Relaxed point defects in InAlS3 (P61)

Each is one defect in a periodic cell, named by the atoms that it adds and removes. Nearby atoms may have rearranged, and its site needn't be the most stable one. Unless it was free, the lattice is the bulk crystal's, which may come from another functional.

Be in place of one Al atom (Al17BeIn18S54, charge +1), loosely relaxed in r2SCAN:
90
Lattice="10.1674 5.8701 0 0 11.7403 0 0 0 17.9642" pbc="T T T"
In 2.199 7.829 0.009
In 5.602 13.755 0.014
S 1.015 5.638 0.283
S 7.799 5.821 0.261
In 8.986 7.983 0.324
S 4.336 11.624 0.278
Al 5.575 6.073 0.512
Al 8.974 11.769 0.454
Al 2.12 11.878 0.516
S 5.722 13.922 2.627
S 2.291 8.02 2.656
S 8.728 11.778 2.725
S 5.349 5.932 2.772
S 9.064 8.08 2.837
S 1.925 11.793 2.781
In 1.103 5.84 3.004
In 4.483 11.749 2.977
In 7.864 5.851 3.055
S 2.372 3.713 3.306
S 5.727 9.605 3.27
S 9.141 15.47 3.26
Al 4.358 7.845 3.501
Al 7.78 13.703 3.48
Al 1.013 1.964 3.575
S 4.356 11.939 5.621
S 0.951 6.032 5.659
S 7.754 6.018 5.686
S 7.736 13.459 5.745
S 0.984 1.72 5.829
S 4.337 7.592 5.761
In 2.267 3.926 6.022
In 5.628 9.794 5.962
In 9.05 15.63 5.993
S 4.749 3.925 6.289
S 1.356 9.769 6.269
S 8.118 9.758 6.286
Al 2.186 7.701 6.49
Al 8.982 7.698 6.515
Al 5.583 13.597 6.482
S 5.374 9.726 8.591
S 8.822 15.563 8.645
S 2.052 3.862 8.671
S 2.361 7.54 8.766
S 9.161 7.529 8.777
S 5.772 13.415 8.752
In 7.861 9.737 8.938
In 4.545 3.906 8.983
In 1.141 9.766 8.964
S 5.766 6.064 9.28
S 2.364 11.914 9.27
S 9.127 11.859 9.417
Al 1.196 5.742 9.515
Al 7.975 5.721 9.467
Al 4.578 11.617 9.459
S 7.724 9.388 11.545
S 4.557 3.669 11.655
S 8.193 5.698 11.741
S 1.118 9.542 11.662
S 4.849 11.686 11.734
S 1.477 5.786 11.788
In 2.323 11.717 11.947
In 5.654 5.902 11.968
In 9.126 11.4 12.033
S 1.122 2.128 12.249
S 4.335 8 12.288
Al 2.496 3.881 12.47
Al 5.739 9.741 12.505
Al 9.262 15.615 12.546
S 8.102 13.647 12.694
S 9.257 10.637 14.607
S 2.471 4.173 14.743
S 5.817 5.78 14.663
S 8.938 8.578 14.67
S 2.473 11.577 14.661
S 5.768 10.014 14.772
S 9.231 16.19 14.777
In 1.224 1.97 14.945
In 4.434 7.872 14.964
In 7.849 14.116 15.127
S 1.925 7.85 15.278
S 5.42 13.798 15.296
Al 4.585 4.127 15.512
Al 1.199 9.954 15.522
Be 7.607 9.897 15.652
S 1.194 1.99 17.577
S 4.674 7.924 17.624
S 8.154 13.693 17.574
S 7.705 10.015 17.716
S 4.405 4.257 17.778
S 0.961 10.063 17.781

Be in place of one Al atom (Al17BeIn18S54, charge +3), loosely relaxed in r2SCAN:
90
Lattice="10.1674 5.8701 0 0 11.7403 0 0 0 17.9642" pbc="T T T"
In 2.138 7.823 0.037
In 5.584 13.75 0.061
S 7.765 5.701 0.18
S 0.946 5.651 0.347
S 4.385 11.575 0.28
Al 5.558 6.007 0.379
Al 2.17 11.837 0.485
Al 8.94 11.939 0.612
S 9.091 8.057 2.537
S 2.274 8.04 2.648
S 5.34 5.928 2.652
S 5.661 13.932 2.707
S 1.916 11.773 2.756
S 8.694 11.762 2.846
In 7.891 5.866 2.881
In 1.091 5.849 3.032
In 4.433 11.775 2.958
S 5.691 9.582 3.068
S 2.373 3.73 3.288
S 9.114 15.459 3.257
Al 0.974 1.986 3.441
Al 4.345 7.794 3.423
Al 7.736 13.71 3.527
S 7.72 6.045 5.576
In 5.712 9.743 5.573
S 0.944 1.735 5.72
S 1.002 6.053 5.673
S 4.382 7.621 5.722
S 4.406 11.819 5.709
S 7.764 13.458 5.792
In 9.038 15.673 5.932
In 2.279 3.906 5.965
S 8.086 9.752 6.207
S 4.757 3.848 6.306
S 1.353 9.804 6.281
Al 8.978 7.65 6.434
Al 2.215 7.748 6.479
Al 5.624 13.53 6.527
S 2.033 3.847 8.637
S 8.805 15.66 8.606
S 9.176 7.568 8.738
In 8.044 9.782 8.716
S 2.408 7.58 8.761
S 5.859 13.431 8.811
In 4.531 3.902 8.946
In 1.128 9.795 8.939
S 9.167 11.899 9.242
S 5.718 6.095 9.295
S 2.465 11.885 9.337
S 5.67 9.71 9.438
Al 1.271 5.757 9.465
Al 7.936 5.778 9.473
Al 4.661 11.766 9.706
S 4.419 3.701 11.6
S 1.012 9.533 11.611
S 8.164 5.846 11.742
S 1.403 5.814 11.771
Al 5.745 9.813 11.762
In 9.065 11.851 11.771
In 5.623 5.87 11.946
In 2.238 11.686 11.983
S 4.815 11.84 11.988
S 0.993 2.086 12.27
S 7.915 9.719 12.407
S 7.823 13.847 12.425
Al 2.359 3.84 12.456
S 4.508 8.116 12.535
Al 9.152 15.685 12.488
Be 8.354 9.581 14.458
S 5.742 5.592 14.597
S 2.454 11.43 14.617
S 2.396 4.082 14.724
S 9.147 16.012 14.757
In 1.18 1.836 14.949
In 4.145 7.435 14.977
In 7.878 13.874 15.089
S 8.877 7.83 15.214
S 9.032 11.477 15.225
S 1.714 7.697 15.256
S 5.421 13.622 15.304
Al 4.532 3.916 15.454
Al 1.121 9.865 15.471
S 7.251 10.7 15.96
S 4.638 7.896 17.438
S 1.37 1.985 17.573
S 4.334 4.203 17.709
S 0.965 10.044 17.736
S 8.088 13.811 17.72
In 9.044 7.815 17.814
S 7.659 10.078 17.896

Be in place of one Al atom (Al17BeIn18S54, atomic moments summing to 0.6 μB), relaxed in r2SCAN:
90
Lattice="10.1674 5.8701 0 0 11.7403 0 0 0 17.9642" pbc="T T T"
In 9.034 7.809 0.128
S 1.064 5.672 0.295
S 7.807 5.663 0.319
S 4.418 11.549 0.304
Al 9.017 11.827 0.444
Al 5.589 5.981 0.52
Al 2.2 11.822 0.504
S 5.729 13.907 2.641
S 2.337 8.035 2.652
S 9.094 8.039 2.711
S 8.744 11.755 2.721
S 5.359 5.901 2.791
S 1.97 11.776 2.777
In 7.896 5.832 3.016
In 1.126 5.859 2.979
In 4.519 11.733 2.991
S 2.379 3.717 3.299
S 5.767 9.587 3.302
S 9.163 15.44 3.3
Al 1.015 1.957 3.514
Al 4.392 7.829 3.507
Al 7.787 13.679 3.482
S 0.971 6.048 5.639
S 4.363 11.917 5.644
S 7.76 6.034 5.658
S 0.963 1.727 5.782
S 4.346 7.598 5.779
S 7.735 13.452 5.76
In 2.261 3.92 5.994
In 5.648 9.785 5.996
In 9.04 15.635 5.997
S 4.741 3.906 6.295
S 1.35 9.776 6.298
S 8.129 9.769 6.296
Al 2.193 7.711 6.501
Al 8.977 7.707 6.507
Al 5.584 13.581 6.499
S 2.032 3.875 8.648
S 5.416 9.74 8.639
S 8.808 15.601 8.651
S 2.373 7.549 8.773
S 9.158 7.544 8.774
S 5.765 13.421 8.772
In 4.521 3.9 8.989
In 1.131 9.769 8.99
In 7.909 9.771 8.987
S 5.758 6.048 9.29
S 2.367 11.921 9.295
S 9.14 11.917 9.303
Al 1.18 5.756 9.504
Al 7.969 5.751 9.497
Al 4.581 11.622 9.503
S 4.442 3.697 11.649
S 7.823 9.537 11.613
S 1.057 9.568 11.648
S 1.416 5.834 11.772
S 8.196 5.825 11.77
S 4.81 11.689 11.771
In 5.645 5.88 11.983
In 2.269 11.741 11.984
In 9.034 11.705 12.024
S 1.01 2.152 12.293
S 4.401 8.016 12.283
S 7.793 13.879 12.258
Al 2.385 3.922 12.496
Al 5.787 9.766 12.513
Al 9.16 15.635 12.487
S 5.816 5.709 14.647
S 9.092 11.504 14.625
S 2.396 11.566 14.645
S 2.432 4.165 14.767
S 5.915 9.988 14.758
S 9.203 15.854 14.759
In 7.885 13.643 14.928
In 1.141 1.977 14.959
In 4.573 7.878 14.986
S 2.08 7.833 15.28
S 5.407 13.707 15.273
S 8.821 8.08 15.382
Be 7.918 9.99 15.383
Al 4.589 4.039 15.481
Al 1.188 9.878 15.48
S 1.332 1.965 17.626
S 7.898 10.018 17.552
S 8.14 13.709 17.603
S 4.779 7.882 17.656
S 4.407 4.186 17.757
S 1.005 10.033 17.757
In 2.287 7.831 17.946
In 5.654 13.701 17.941

Be in place of one Al atom (Al17BeIn18S54, charge +2, atomic moments summing to 0.7 μB), loosely relaxed in r2SCAN:
90
Lattice="10.1674 5.8701 0 0 11.7403 0 0 0 17.9642" pbc="T T T"
In 2.155 7.822 0.002
S 7.782 5.707 0.197
S 0.941 5.652 0.309
S 4.364 11.565 0.297
Al 5.574 5.991 0.395
Al 2.149 11.844 0.491
Al 8.922 11.931 0.532
S 9.093 8.082 2.529
S 2.286 8.033 2.623
S 5.353 5.927 2.67
S 5.669 13.929 2.67
S 1.913 11.785 2.769
S 8.69 11.775 2.787
In 7.91 5.89 2.879
In 1.081 5.849 2.984
In 4.438 11.778 2.955
S 5.703 9.583 3.091
S 2.374 3.739 3.281
S 9.114 15.47 3.263
Al 0.968 2.001 3.438
Al 4.349 7.797 3.424
Al 7.737 13.715 3.501
S 0.993 6.064 5.641
S 7.729 6.073 5.576
In 5.713 9.747 5.6
S 0.928 1.763 5.721
S 4.363 7.632 5.724
S 4.399 11.825 5.7
S 7.752 13.461 5.772
In 9.022 15.682 5.935
In 2.274 3.926 5.965
S 4.753 3.854 6.306
S 1.335 9.814 6.281
S 8.074 9.781 6.275
Al 8.969 7.679 6.464
Al 2.188 7.756 6.474
Al 5.615 13.533 6.523
S 2.031 3.866 8.63
S 8.787 15.656 8.599
S 2.372 7.569 8.747
S 9.172 7.564 8.759
In 8.061 9.802 8.812
S 5.841 13.417 8.801
In 4.527 3.894 8.964
In 1.109 9.782 8.959
S 5.716 6.088 9.298
S 2.455 11.871 9.326
S 5.653 9.694 9.432
S 9.155 11.874 9.439
Al 1.241 5.751 9.511
Al 7.933 5.772 9.489
Al 4.651 11.746 9.712
S 4.468 3.674 11.611
S 0.991 9.542 11.614
S 1.515 5.833 11.779
S 8.17 5.843 11.754
Al 5.744 9.796 11.765
In 5.635 5.867 11.964
In 2.214 11.695 11.99
S 4.785 11.821 11.989
In 9.163 11.801 12.131
S 1.011 2.119 12.256
S 7.781 13.849 12.321
Al 2.406 3.852 12.46
S 4.485 8.1 12.519
S 7.859 9.654 12.45
Al 9.112 15.647 12.497
S 5.785 5.601 14.611
Be 8.308 9.72 14.58
S 2.413 11.459 14.624
S 2.43 4.093 14.727
S 9.352 11.564 14.805
S 9.128 15.896 14.765
In 1.164 1.879 14.949
In 4.253 7.5 14.991
In 7.9 13.658 15.014
S 8.878 7.887 15.209
S 1.825 7.743 15.266
S 5.408 13.616 15.284
Al 4.564 3.924 15.45
Al 1.102 9.874 15.473
S 6.908 10.52 15.965
S 4.67 7.891 17.482
S 1.364 1.995 17.588
S 4.356 4.193 17.71
S 0.957 10.044 17.744
S 8.093 13.801 17.657
In 9.023 7.844 17.77
S 7.62 10.088 17.822
In 5.597 13.717 17.962

Be in place of one Al atom (Al41BeIn42S126, charge -1), relaxed in r2SCAN:
210
Lattice="16.9456 -5.8701 0 13.5565 11.7403 0 0 0 17.9642" pbc="T T T"
In 25.982 1.966 0
S 4.397 -0.186 0.307
S 11.186 -0.196 0.306
S 17.966 -0.188 0.302
S 7.8 5.685 0.306
S 14.578 5.688 0.303
S 21.356 5.682 0.307
S 28.14 5.705 0.299
Al 2.179 0.132 0.508
Al 8.977 0.107 0.516
Al 15.729 0.074 0.467
Al 22.532 0.108 0.512
Al 12.364 5.978 0.512
Al 19.144 5.979 0.511
Al 25.932 5.98 0.522
S 15.9 -3.672 2.632
S 5.727 2.177 2.665
S 12.509 2.172 2.653
S 19.283 2.177 2.664
S 26.063 2.179 2.664
S 15.897 8.048 2.665
S 22.677 8.042 2.67
S 1.968 0.039 2.784
S 8.752 0.032 2.789
S 15.522 0.023 2.761
S 22.31 0.035 2.787
S 12.142 5.906 2.787
S 18.921 5.906 2.786
S 25.708 5.893 2.796
In 4.509 0.003 2.991
In 11.304 -0.005 2.983
In 18.06 0 2.973
In 7.911 5.872 2.993
In 14.688 5.869 2.99
In 21.468 5.869 2.993
In 28.266 5.894 2.961
S 12.542 -2.152 3.3
S 19.316 -2.138 3.296
S 9.148 3.723 3.299
S 15.926 3.721 3.294
S 22.707 3.721 3.302
S 12.54 9.599 3.293
S 19.313 9.598 3.298
Al 17.941 -3.899 3.491
Al 14.566 1.945 3.491
Al 7.783 1.955 3.509
Al 21.336 1.958 3.51
Al 11.177 7.835 3.505
Al 17.953 7.83 3.509
Al 24.737 7.818 3.507
S 11.147 0.177 5.649
S 17.918 0.182 5.648
S 28.097 6.054 5.639
S 4.368 0.177 5.659
S 7.76 6.048 5.658
S 14.538 6.044 5.654
S 21.313 6.045 5.659
S 17.901 -4.14 5.768
S 7.732 1.727 5.782
S 14.513 1.723 5.77
S 21.288 1.727 5.783
S 11.125 7.603 5.778
S 17.902 7.598 5.782
S 24.68 7.591 5.781
In 5.652 -1.954 5.989
In 12.43 -1.957 5.985
In 19.196 -1.951 5.981
In 9.04 3.912 5.988
In 15.817 3.906 5.983
In 22.594 3.912 5.991
In 12.428 9.795 5.978
S 8.13 -1.956 6.295
S 14.908 -1.952 6.292
S 4.733 3.914 6.295
S 11.518 3.913 6.295
S 18.295 3.913 6.296
S 25.073 3.915 6.295
S 14.908 9.783 6.293
Al 15.752 -4.017 6.495
Al 12.363 1.845 6.498
Al 19.133 1.845 6.504
Al 5.58 1.851 6.505
Al 8.975 7.722 6.503
Al 15.749 7.717 6.503
Al 22.532 7.717 6.502
S 12.198 -2.006 8.636
S 18.974 -1.996 8.647
S 8.813 3.866 8.65
S 15.584 3.863 8.645
S 12.197 9.737 8.643
S 22.366 3.867 8.653
S 18.983 9.738 8.652
S 15.931 -4.188 8.764
S 5.757 1.688 8.777
S 12.539 1.681 8.771
S 19.31 1.681 8.777
S 9.149 7.559 8.776
S 15.923 7.555 8.777
S 22.705 7.555 8.776
In 7.915 -1.96 8.99
In 14.691 -1.957 8.992
In 21.457 -1.959 8.986
In 11.302 3.899 8.988
In 18.07 3.898 8.99
In 24.856 3.914 8.991
In 14.683 9.78 8.985
S 2.37 0.183 9.284
S 9.155 0.184 9.296
S 15.916 0.188 9.323
S 22.704 0.188 9.286
S 19.309 6.049 9.288
S 12.535 6.051 9.289
S 26.092 6.058 9.286
Al 4.578 -0.116 9.499
Al 11.366 -0.127 9.505
Al 18.117 -0.117 9.512
Al 14.746 5.749 9.499
Al 7.969 5.755 9.496
Al 21.521 5.755 9.498
Al 28.304 5.759 9.492
S 7.835 -2.181 11.65
S 14.609 -2.218 11.611
S 4.449 3.688 11.645
S 11.222 3.686 11.649
S 17.993 3.686 11.649
S 14.607 9.565 11.646
S 24.779 3.701 11.652
S 11.601 -0.062 11.773
S 4.801 -0.041 11.772
S 18.369 -0.039 11.778
S 8.194 5.826 11.769
S 14.976 5.815 11.771
S 21.746 5.832 11.77
S 28.529 5.832 11.764
In 2.252 0.009 11.988
In 9.066 -0.014 11.992
In 22.594 -0.004 11.979
In 12.434 5.861 11.983
In 19.201 5.86 11.98
In 25.984 5.885 11.997
In 15.824 -0.067 12.082
S 17.961 -3.715 12.247
S 11.186 -3.723 12.279
S 7.809 2.13 12.281
S 14.583 2.111 12.273
S 21.357 2.144 12.276
S 11.191 8.008 12.277
S 17.968 8.013 12.277
Al 5.778 -1.962 12.491
Al 12.587 -1.986 12.538
Al 19.333 -1.964 12.49
Al 9.164 3.901 12.492
Al 15.929 3.875 12.5
Al 22.721 3.909 12.493
Al 12.548 9.78 12.489
S 22.744 -0.181 14.641
S 2.378 -0.142 14.641
S 12.578 5.695 14.644
S 19.35 5.687 14.641
S 15.883 -0.278 14.663
S 9.201 -0.181 14.652
S 26.138 5.703 14.653
S 12.723 -1.762 14.774
S 5.835 -1.736 14.763
S 19.379 -1.733 14.757
S 9.215 4.14 14.763
S 15.978 4.104 14.767
S 22.766 4.139 14.764
S 12.593 10.014 14.761
In 17.991 -3.885 14.965
In 11.372 -3.847 14.998
In 14.698 1.87 14.967
In 7.915 1.95 14.972
In 21.461 1.953 14.969
In 11.294 7.829 14.969
In 18.076 7.825 14.968
S 15.559 -3.789 15.256
S 12.206 1.949 15.274
S 18.983 1.95 15.272
S 5.435 1.951 15.274
S 25.761 1.962 15.277
S 15.597 7.839 15.271
S 22.426 7.833 15.283
Al 7.988 -1.861 15.49
Al 21.521 -1.856 15.48
Be 14.761 -1.841 15.498
Al 11.37 4.011 15.486
Al 18.126 4.013 15.48
Al 24.92 4.034 15.487
Al 14.747 9.907 15.481
S 18.285 -3.86 17.633
S 14.557 -1.653 17.639
S 8.133 1.997 17.637
S 14.928 2.01 17.634
S 21.689 1.997 17.632
S 11.524 7.87 17.635
S 18.302 7.87 17.632
S 11.538 -3.862 17.671
S 7.794 -1.696 17.762
S 21.352 -1.693 17.756
S 11.193 4.173 17.758
S 17.962 4.18 17.755
S 24.738 4.182 17.761
S 14.57 10.053 17.755
In 15.765 -3.841 17.862
In 12.446 1.942 17.944
In 5.643 1.954 17.962
In 19.198 1.956 17.962
In 15.812 7.839 17.962
In 22.609 7.825 17.96
